Relaxed structures: BN on PbFI

In the stack, the two sheets are strained by up to about 3% to share a cell.

The stack (B15F10I10N15Pb10), relaxed in r2SCAN+rVV10:
60
Lattice="9.1763 0 0 0.1704 9.1747 0 0 0 23.7485" pbc="T T F"
I 4.588 0 6.938
I 0.951 1.834 6.937
I 6.491 3.67 6.937
I 2.854 5.504 6.937
I 8.395 7.34 6.937
Pb 7.357 0.917 8.58
Pb 3.721 2.752 8.581
Pb 0.085 4.587 8.579
Pb 5.625 6.422 8.58
Pb 1.988 8.256 8.58
F 0 -0.001 10.07
F 2.771 0.917 10.052
F 5.539 1.834 10.072
F 8.309 2.753 10.053
F 1.902 3.669 10.07
F 4.673 4.587 10.052
F 7.443 5.505 10.071
F 1.037 6.42 10.053
F 3.807 7.34 10.073
F 6.575 8.257 10.052
Pb 0.951 1.834 11.545
Pb 6.491 3.67 11.545
Pb 2.855 5.505 11.545
Pb 8.395 7.339 11.546
Pb 4.759 9.174 11.546
I 7.36 0.916 13.178
I 3.721 2.751 13.179
I 9.259 4.59 13.179
I 5.623 6.424 13.182
I 1.989 8.253 13.179
B 0.313 0.172 16.75
N 4.187 0.373 16.733
B 2.77 0.784 16.75
N 9.104 1.596 16.743
B 7.687 2.007 16.748
B 3.428 3.23 16.749
N 7.302 3.431 16.738
B 8.345 4.453 16.748
N 3.043 4.654 16.742
B 1.626 5.065 16.749
B 4.085 5.677 16.745
N 7.96 5.877 16.745
B 6.543 6.289 16.749
N 1.242 6.489 16.742
B 9.002 6.9 16.74
N 3.7 7.101 16.743
B 2.284 7.512 16.749
B 4.742 8.124 16.741
N 8.617 8.324 16.741
N 6.645 0.985 16.769
B 5.229 1.396 16.753
N 2.386 2.208 16.752
B 0.969 2.619 16.754
N 4.844 2.819 16.759
B 5.886 3.842 16.751
N 0.585 4.043 16.769
N 5.502 5.266 16.757
N 6.159 7.713 16.752
B 7.2 8.736 16.752
N 1.899 8.936 16.768
